Relaxed structures from a DFT study of amorphous Cu50Zr50

They can include metastable forms and reference structures, such as a clean host or a free molecule. Learned potentials proposed many of the starting structures, and made any amorphous part.

A host's cell (Cu50Zr50), relaxed in r2SCAN with forces of up to 0.14 eV/Å left:
100
Lattice="11.9052 -0.1047 -0.1003 -0.1056 11.7879 -0.0799 -0.1024 -0.0806 12.3897" pbc="T T T"
Cu 3.96 1.775 -0.016
Zr 9.486 4.801 0.177
Cu 5.342 6.69 0.164
Cu 3.618 8.746 0.308
Cu 9.153 2.107 0.614
Zr 7.982 7.413 0.587
Cu 6.925 4.81 0.757
Zr 6.574 1.822 0.87
Zr 7.912 10.589 0.863
Zr 2.204 3.602 0.998
Zr 1.964 10.966 1.085
Zr 10.792 0.134 1.163
Zr 10.693 8.823 1.275
Cu 5.804 8.667 1.588
Zr 4.806 11.269 1.59
Zr 0.325 6.222 1.84
Cu 1.069 1.523 2.095
Zr 3.48 6.58 2.092
Zr 11.125 3.319 2.337
Cu 1.51 8.622 2.259
Cu 9.695 6.105 2.45
Cu 3.575 1.608 2.51
Zr 5.008 3.915 2.558
Cu 8.575 0.878 2.78
Cu 3.801 9.194 2.852
Cu 0.177 10.896 3.148
Zr 8.065 3.617 3.183
Zr 6.486 6.565 3.168
Cu 8.693 8.261 3.218
Cu 9.695 10.512 3.5
Zr 6.951 10.154 3.64
Zr 2.072 4.223 3.78
Cu 11.035 1.022 3.909
Zr 11.381 8.324 4.144
Cu 1.843 7.048 4.187
Cu 4.065 11.188 4.239
Zr 5.918 1.528 4.339
Cu 1.966 9.926 4.374
Zr 1.975 0.925 4.526
Cu 11.627 5.431 4.521
Cu 4.1 5.766 4.749
Cu 10.41 3.229 4.857
Zr 9.036 6.108 4.926
Zr 3.971 8.319 5.397
Zr 8.763 0.483 5.512
Zr 6.355 4.536 5.466
Cu 6.596 7.728 5.622
Cu 0.79 3.429 5.859
Cu 8.396 3.046 6.077
Zr 5.866 10.779 6.121
Zr 11.535 10.818 6.056
Cu 1.283 8.565 6.197
Zr 8.852 9.081 6.226
Cu 11.2 1.595 6.468
Zr 3.661 3.459 6.501
Cu 4.156 0.927 6.559
Cu 11.078 7.223 6.591
Zr 1.747 5.964 6.668
Cu 1.741 1.403 7.111
Zr 10.374 4.729 7.186
Zr 2.635 10.682 7.28
Cu 7.987 6.699 7.387
Zr 5.255 6.156 7.563
Zr 6.496 1.875 7.703
Cu 7.645 11.081 7.869
Cu 2.809 8.051 8.049
Cu 7.86 4.341 8.137
Zr 5.44 8.968 8.335
Zr 9.591 1.73 8.511
Cu 9.889 10.634 8.464
Zr 0.615 3.294 8.596
Zr 0.223 8.961 8.657
Cu 9.952 7.054 8.843
Cu 8.023 8.765 8.826
Cu 5.083 11.535 8.837
Cu 3.13 4.7 8.912
Cu 5.519 3.987 8.988
Zr 0.441 0.197 9.245
Zr 3.297 1.668 9.436
Zr 0.671 6.075 9.562
Cu 10.085 4.583 9.851
Zr 7.442 6.272 10.111
Zr 3.86 7.117 10.174
Zr 2.882 10.233 10.336
Zr 7.531 -0.049 10.425
Cu 5.638 1.857 10.47
Zr 7.952 3.063 10.588
Cu 2.036 3.664 10.815
Cu 10.046 0.161 10.87
Zr 9.445 9.246 10.908
Zr 6.016 9.011 11.227
Cu 10.455 6.799 11.285
Zr 11.258 2.419 11.365
Cu 0.066 10.66 11.448
Cu 4.968 11.54 11.401
Zr 4.819 4.203 11.483
Cu 1.615 1.034 11.661
Zr 0.975 8.194 11.767
Cu 0.129 4.975 11.878
Cu 2.491 5.86 12.045

A host's cell (Cu50Zr50), relaxed in r2SCAN with forces of up to 0.16 eV/Å left:
100
Lattice="11.993 0.1095 0.2835 0.109 12.251 -0.2361 0.2829 -0.2398 11.8482" pbc="T T T"
Zr 8.139 7.694 0.15
Zr 11.731 8.378 0.45
Zr 4.146 2.751 0.692
Cu 2.165 0.241 0.795
Cu 8.608 3.761 0.795
Zr 0.98 5.443 0.83
Cu 10.231 5.931 0.876
Zr 6.319 10.617 1.093
Zr 6.973 1.499 1.313
Zr 9.428 10.351 1.376
Cu 2.371 8.073 1.545
Cu 3.575 10.323 1.498
Cu 1.035 10.415 1.536
Cu 4.355 0.304 1.933
Zr 3.962 5.627 1.86
Cu 0.129 0.931 1.975
Cu 9.637 0.847 2.076
Cu 6.372 6.552 2.112
Zr 10.88 3.434 2.169
Cu 6.366 3.899 2.222
Cu 4.898 8.458 2.368
Cu 9.829 7.858 2.514
Zr 1.745 3.106 2.837
Zr 8.609 5.524 2.932
Cu 8.329 2.723 3.28
Cu 1.739 6.306 3.348
Zr 2.196 12.126 3.26
Cu 11.347 5.913 3.367
Zr 7.362 8.733 3.442
Cu 11.226 11.455 3.358
Cu 4.327 3.344 3.487
Zr 12.112 8.738 3.524
Cu 5.187 10.688 3.636
Zr 8.107 11.941 3.615
Zr 3.03 9.038 4.12
Zr 5.328 1.098 4.169
Cu 4.83 7.004 4.398
Cu 9.845 9.762 4.369
Zr 10.823 1.659 4.593
Zr 6.387 4.819 4.743
Cu 9.513 4.179 5.077
Zr 3.149 4.984 5.265
Zr 9.851 7.067 5.312
Zr 12.145 4.304 5.522
Cu 3.698 11.525 5.532
Zr 2.457 1.868 5.625
Cu 7.065 7.278 5.689
Cu 5.352 9.085 5.668
Zr 7.838 2.051 5.801
Zr 0.881 7.327 5.763
Zr 0.87 10.593 5.783
Cu 5.127 2.974 6.007
Cu 8.16 9.465 6.009
Zr 6.518 11.471 6.198
Zr 9.761 11.847 6.281
Cu 3.304 7.912 6.668
Cu 12.031 1.255 6.81
Zr 5.065 6.073 7.241
Zr 8.188 5.466 7.318
Zr 10.623 8.986 7.394
Cu 1.906 0.149 7.718
Cu 3.708 3.678 7.749
Cu 2.126 5.581 7.673
Zr 9.962 2.885 7.797
Zr 4.518 1.018 7.927
Zr 3.648 10.217 7.949
Zr 11.223 5.849 8.026
Zr 6.623 8.695 8.106
Zr 1.213 2.99 8.314
Cu 8.609 10.609 8.342
Cu 7.813 0.942 8.399
Zr 6.457 3.446 8.474
Zr 1.305 7.893 8.835
Cu 0.913 10.499 8.788
Cu 6.388 11.411 8.942
Cu 8.844 7.554 9.106
Cu 4.088 7.707 9.183
Zr 11.166 0.525 9.261
Cu 6.48 6.273 9.539
Cu 3.632 2.29 9.949
Cu 8.766 5.143 9.903
Cu 1.059 5.326 9.959
Cu 2.126 0.133 10.066
Zr 3.825 4.902 10.226
Cu 5.275 9.645 10.239
Zr 10.505 9.603 10.215
Cu 8.535 2.563 10.312
Cu 6.238 1.703 10.432
Cu 10.763 6.745 10.459
Cu 7.686 9.524 10.515
Zr 8.625 12.069 10.65
Zr 10.941 3.894 10.726
Zr 4.708 12.056 10.858
Zr 2.606 9.693 10.996
Cu 2.536 6.999 11.106
Zr 1.397 2.304 11.554
Zr 6.67 4.558 11.6
Zr 5.181 7.531 11.652
Zr 11.979 11.672 11.721
Cu 10.324 1.603 11.79

A host's cell (Cu50Zr50), relaxed in r2SCAN with forces of up to 0.18 eV/Å left:
100
Lattice="12.0254 -0.0586 -0.1859 -0.0579 12.0572 -0.0387 -0.1866 -0.0387 11.9878" pbc="T T T"
Cu 8.633 3.45 0.141
Zr 8.739 0.753 0.195
Cu 6.321 2.764 0.227
Cu 11.578 0.366 0.296
Cu 3.888 1.945 0.34
Cu 5.771 7.129 0.331
Zr 3.95 4.774 0.491
Cu 1.228 8.782 0.607
Cu 4.087 9.564 0.647
Cu 3.408 7.342 0.716
Zr 8.678 7.939 0.844
Zr 1.285 2.834 1.045
Zr 1.161 5.908 1.208
Zr 2.05 11.366 1.2
Cu 10.473 2.224 1.646
Zr 10.36 4.849 1.572
Zr 6.033 0.327 1.713
Cu 8.066 10.576 1.74
Zr 7.182 5.293 1.788
Zr 11.155 10.06 1.811
Cu 11.361 7.443 1.991
Cu 7.806 2.637 2.306
Zr 6.049 8.77 2.421
Zr 5.135 3.139 2.563
Cu 3.118 1.295 2.74
Cu 4.165 10.734 2.786
Zr 2.236 8.491 2.968
Zr 0.253 0.757 3.202
Zr 9.096 0.583 3.409
Cu 11.837 3.48 3.455
Zr 4.631 6.28 3.467
Zr 2.429 4.257 3.581
Zr 9.283 6.65 3.678
Cu 9.255 3.675 3.989
Cu 11.321 8.647 4.059
Cu 6.519 10.976 4.052
Cu 2.119 11.151 4.1
Zr 8.877 9.654 4.192
Cu 6.742 1.652 4.415
Zr 0.389 6.346 4.473
Cu 11.03 11.055 4.676
Zr 4.444 0.353 4.882
Cu 1.984 1.874 4.889
Zr 6.611 4.286 4.941
Cu 4.259 2.859 5.026
Zr 4.371 9.116 5.083
Zr 7.012 7.551 5.378
Cu 2.738 6.873 5.485
Cu 10.824 4.659 5.598
Zr 11.045 1.884 5.67
Cu 1.104 3.91 5.917
Zr 1.128 9.358 5.897
Cu 8.638 5.467 6.03
Cu 0.97 0.033 6.192
Zr 8.139 0.087 6.208
Cu 8.436 2.922 6.409
Zr 10.297 7.764 6.512
Cu 4.935 6.777 6.682
Cu 5.854 10.838 6.684
Cu 3.197 10.996 6.685
Zr 3.732 4.492 6.941
Cu 8.268 9.539 7.011
Zr 5.786 1.863 7.258
Zr 10.696 10.92 7.372
Zr 2.544 1.657 7.637
Zr 0.953 5.955 7.69
Zr 6.631 4.933 8.03
Zr 3.076 8.335 7.991
Cu 9.75 1.528 8.058
Cu 0.155 3.271 8.081
Zr 9.927 4.546 8.138
Cu 8.284 6.985 8.067
Cu 0.252 8.751 8.425
Zr 6.101 8.771 8.365
Cu 1.488 10.962 8.444
Cu 0.052 0.946 8.61
Zr 4.353 11.404 9.019
Zr 7.669 11.544 9.093
Cu 10.902 6.904 9.156
Zr 7.833 2.603 9.573
Zr 9.123 8.866 9.624
Zr 4.179 5.939 9.685
Zr 4.577 2.816 9.786
Cu 10.194 0.058 10.014
Zr 1.764 3.942 10.117
Cu 6.788 7.2 10.316
Zr 1.526 7.217 10.473
Cu 4.327 8.458 10.476
Zr 1.732 0.881 10.633
Zr 10.812 2.605 10.576
Cu 2.452 10.014 10.619
Zr 8.862 5.65 10.668
Zr -0.162 10.303 10.687
Cu 11.555 5.192 10.784
Cu 6.077 0.709 10.855
Cu 6.289 4.805 11.005
Zr 6.417 9.917 11.377
Cu 10.916 7.652 11.552
Cu 4.036 11.663 11.625
Cu 9.352 10.373 11.688

A host's cell (Cu50Zr50), relaxed in r2SCAN with forces of up to 0.16 eV/Å left:
100
Lattice="12.1907 -0.1591 0.0894 -0.1588 11.9898 -0.0212 0.0907 -0.0223 11.8728" pbc="T T T"
Cu 5.84 2.113 0.284
Zr 2.74 7.1 0.722
Cu 0.889 2.641 0.84
Cu 9.858 0.333 0.899
Cu 8.166 1.934 0.986
Cu 5.074 11.249 1.181
Cu 2.904 4.101 1.296
Zr 0.082 5.35 1.324
Cu 7.368 6.056 1.274
Cu 8.291 8.486 1.324
Zr 3.419 1.295 1.363
Zr 5.526 8.359 1.393
Zr 0.214 11.971 1.388
Zr 0.359 8.583 1.54
Cu 10.317 10.038 1.571
Cu 9.253 4.191 1.835
Zr 7.675 10.967 2.193
Zr 6.547 3.754 2.264
Cu 11.023 2.336 2.417
Zr 9.868 6.72 2.52
Zr 3.049 10.036 2.525
Cu 6.106 1.09 2.591
Zr 4.383 5.939 2.849
Cu 10.602 -0.023 3.281
Cu 4.056 3.145 3.27
Cu 1.91 5.132 3.38
Cu 2.321 7.652 3.431
Zr 8.636 1.809 3.636
Zr 1.201 2.513 3.563
Cu 5.566 10.41 3.623
Cu 1.603 11.882 3.708
Zr 7.107 7.369 3.775
Cu 0.236 9.817 3.803
Cu 10.963 4.411 3.918
Zr 9.796 9.367 4.114
Zr 4.198 0.589 4.372
Zr 0.011 6.973 4.482
Zr 8.259 4.546 4.688
Cu 6.12 2.531 4.784
Cu 5.504 4.84 4.761
Cu 6.865 0.171 5.018
Cu 10.864 2.17 4.994
Zr 4.482 8.42 4.983
Cu 9.138 11.811 5.38
Cu 0.885 4.558 5.476
Cu 2.877 6.224 5.521
Zr 11.893 11.748 5.607
Zr 3.408 3.478 5.816
Zr 1.948 9.621 5.758
Zr 9.212 6.977 5.914
Zr 7.366 9.682 5.929
Cu 4.867 10.858 6.193
Cu 2.503 0.369 6.329
Cu 0.825 2.233 6.476
Zr 6.056 6.583 6.594
Zr 11.326 8.883 6.803
Cu 5.239 1.27 6.888
Zr 8.025 1.998 6.875
Zr 10.796 4.156 6.896
Cu 5.92 3.794 6.997
Cu 10.595 1.359 7.242
Cu 3.373 7.796 7.343
Cu 8.238 4.81 7.369
Zr 0.886 6.644 7.502
Cu 1.432 4.142 7.895
Cu 5.544 8.974 7.875
Zr 9.609 10.915 7.967
Zr 3.063 1.92 8.456
Zr 3.969 5.038 8.531
Cu 10.283 6.436 8.465
Zr 3.614 10.726 8.521
Zr 0.463 11.347 8.505
Zr 6.778 11.519 8.549
Zr 8.132 8.351 8.706
Cu 1.525 8.954 8.699
Zr 12.061 2.161 9.172
Cu 9.308 3.87 9.321
Zr 6.846 5.746 9.319
Zr 6.195 2.637 9.526
Cu 10.913 8.677 9.452
Cu 11.635 4.797 9.673
Zr 4.079 7.601 9.831
Zr 9.069 1.289 9.892
Zr 0.655 7.263 10.57
Cu 4.724 0.357 10.661
Zr 1.839 4.313 10.694
Cu 11.346 0.124 10.779
Zr 1.991 0.876 10.759
Zr 5.791 9.862 10.792
Cu 3.949 2.802 10.982
Zr 9.065 10.2 11.002
Zr 9.486 5.936 11.16
Cu 7.229 7.593 11.2
Cu 12.112 9.946 11.198
Zr 2.639 9.949 11.376
Cu 7.187 0.157 11.529
Cu 7.812 3.857 11.479
Zr 5.196 5.113 11.682
Zr 10.747 2.943 11.761
Cu 10.567 8.11 11.917
